Relaxed structures from a DFT study of gaseous TiCp(OH)2; name: (cyclopentadienyl)dihydroxotitanium

They can include metastable forms and fragments. An ion may have rearranged or come apart. Learned potentials proposed many of the starting structures.

The neutral form of TiCp(OH)2 (5 C, 7 H, 2 O and 1 Ti atoms, doublet), relaxed in ωB97X-D3(BJ):
15
pbc="F F F"
Ti 0.013 -0.791 0.751
C 0.998 1.147 -0.205
C -0.318 1.49 0.185
C -1.225 0.704 -0.574
C -0.459 -0.114 -1.446
C 0.915 0.148 -1.211
H 1.918 1.552 0.217
H -0.589 2.204 0.963
H -2.312 0.732 -0.506
H -0.859 -0.843 -2.151
H 1.757 -0.328 -1.714
O -0.456 -2.522 0.423
H -0.759 -3.13 -0.252
O 0.532 -0.475 2.474
H 0.844 0.226 3.047

The cation of TiCp(OH)2 (5 C, 7 H, 2 O and 1 Ti atoms, charge +1, singlet), relaxed in ωB97X-D3(BJ):
15
pbc="F F F"
Ti 0.016 -0.737 0.709
C 0.988 1.163 -0.179
C -0.338 1.483 0.182
C -1.215 0.675 -0.608
C -0.427 -0.115 -1.481
C 0.935 0.154 -1.191
H 1.894 1.585 0.257
H -0.642 2.195 0.95
H -2.307 0.675 -0.554
H -0.799 -0.842 -2.203
H 1.797 -0.322 -1.665
O -0.523 -2.38 0.441
H -0.884 -3.116 -0.065
O 0.575 -0.484 2.35
H 0.931 0.066 3.057

The anion of TiCp(OH)2 (5 C, 7 H, 2 O and 1 Ti atoms, charge -1, triplet), relaxed in ωB97X-D3(BJ):
15
pbc="F F F"
Ti 0.415 0.045 0.869
C -1.149 -1.014 -0.586
C 0.136 -1.109 -1.189
C 0.559 0.211 -1.522
C -0.477 1.106 -1.146
C -1.527 0.359 -0.56
H -1.734 -1.847 -0.193
H 0.708 -2.026 -1.34
H 1.503 0.484 -1.997
H -0.43 2.195 -1.208
H -2.454 0.765 -0.152
O 1.035 -1.387 2.069
H 0.787 -1.295 2.995
O 0.859 1.713 1.83
H 1.77 1.801 2.13
